Relaxed structures: I41/amd Sn(100) on Pm-3m YB6(111)

3 cells of Sn(100) on 2 of YB6(111), with [010] along [10-1]; the film is strained by +4.7% and −1.0% in the plane and −1.8% along its normal. The learned potential PET-MAD placed the film on the substrate, for up to three pairs of terminations. DFT then relaxed up to 6 Å on each side of the interface, with the rest of the substrate held and the rest of the film rigid, and the same atoms of each slab alone.

The interface (B60Sn24Y10), relaxed in r2SCAN+rVV10:
94
Lattice="5.7783 0 0 0 10.0083 0 0 0 34.56" pbc="T T F"
B 0.805 0.461 6.802
B 4.979 0.457 6.808
B 2.894 4.079 6.805
B 2.09 5.461 6.808
B 3.694 5.465 6.802
B 0.005 9.083 6.805
Y 5.769 3.337 7.391
Y 2.88 8.341 7.391
B 2.036 1.175 7.532
B 3.747 1.173 7.533
B 2.892 2.652 7.531
B 0.858 6.177 7.533
B 4.925 6.179 7.532
B 0.003 7.656 7.531
B 2.888 0.673 8.988
B 2.029 2.165 8.986
B 3.75 2.163 8.988
B 5.777 5.677 8.988
B 0.861 7.167 8.988
B 4.918 7.169 8.986
Y 0.002 0.001 9.485
Y 2.891 5.005 9.485
B 0.878 2.829 9.925
B 4.898 2.828 9.926
B 5.776 4.349 9.926
B 2.009 7.833 9.926
B 3.768 7.834 9.925
B 2.887 9.353 9.926
B 0.001 2.334 11.335
B 0.868 3.836 11.334
B 4.912 3.837 11.335
B 2.89 7.338 11.335
B 2.023 8.841 11.335
B 3.757 8.84 11.334
Y 2.889 1.668 11.789
Y 0 6.672 11.789
B 5.763 1.001 12.277
B 2.029 4.498 12.279
B 3.769 4.514 12.281
B 2.883 6.01 12.284
B 0.873 9.515 12.279
B 4.916 9.489 12.28
B 0.848 0.523 13.695
B 4.889 0.468 13.697
B 2.924 3.99 13.695
B 2.018 5.477 13.709
B 3.757 5.529 13.707
B 0.033 8.997 13.702
Y 0.021 3.367 14.421
Y 2.908 8.286 14.516
B 3.726 1.115 14.648
B 2.922 2.654 14.633
B 1.986 1.191 14.652
B 0.868 6.127 14.671
B 4.903 6.213 14.665
B 0.072 7.677 14.669
B 2.821 0.64 16.09
B 3.777 2.119 16.072
B 2.021 2.215 16.077
B 5.738 5.654 16.089
B 0.931 7.125 16.11
B 4.961 7.231 16.099
Y 5.74 0.165 16.43
Y 2.945 4.856 16.482
B 4.971 2.76 17.001
B 0.889 2.953 17.021
B 5.637 4.297 17.007
B 3.828 7.963 17.038
B 2.776 9.295 17.033
B 2.156 7.678 17.087
Sn 4.873 5.365 19.233
Sn 1.913 6.356 19.171
Sn 4.647 8.761 19.202
Sn 1.763 9.613 19.232
Sn 4.567 1.938 19.267
Sn 1.73 2.797 19.303
Sn 4.698 4.395 22.025
Sn 1.88 7.121 22.032
Sn 1.815 0.542 22.089
Sn 4.711 1.095 22.102
Sn 1.816 3.876 22.087
Sn 4.779 7.796 22.063
Sn 4.722 2.144 24.884
Sn 1.837 2.785 24.884
Sn 4.722 5.48 24.884
Sn 1.837 6.121 24.884
Sn 4.722 8.816 24.884
Sn 1.837 9.457 24.884
Sn 1.827 0.387 27.707
Sn 4.716 1.214 27.71
Sn 1.827 3.723 27.707
Sn 4.716 4.551 27.71
Sn 1.827 7.059 27.707
Sn 4.716 7.887 27.71

The strained slab of I41/amd Sn(100) alone (Sn24), relaxed in r2SCAN+rVV10:
24
Lattice="5.7783 0 0 0 10.0083 0 0 0 21.6" pbc="T T F"
Sn 1.876 2.263 6.775
Sn 4.764 2.834 6.771
Sn 1.88 5.598 6.774
Sn 4.769 6.169 6.771
Sn 1.879 8.935 6.774
Sn 4.768 9.505 6.772
Sn 4.765 1.179 9.35
Sn 4.764 4.515 9.35
Sn 4.767 7.851 9.35
Sn 1.876 0.501 9.375
Sn 1.875 3.838 9.376
Sn 1.878 7.173 9.375
Sn 4.766 2.136 12.265
Sn 1.881 2.777 12.265
Sn 4.766 5.472 12.265
Sn 1.881 6.113 12.265
Sn 4.766 8.808 12.265
Sn 1.881 9.449 12.265
Sn 1.871 0.379 15.088
Sn 4.76 1.206 15.091
Sn 1.871 3.715 15.088
Sn 4.76 4.542 15.091
Sn 1.871 7.051 15.088
Sn 4.76 7.878 15.091
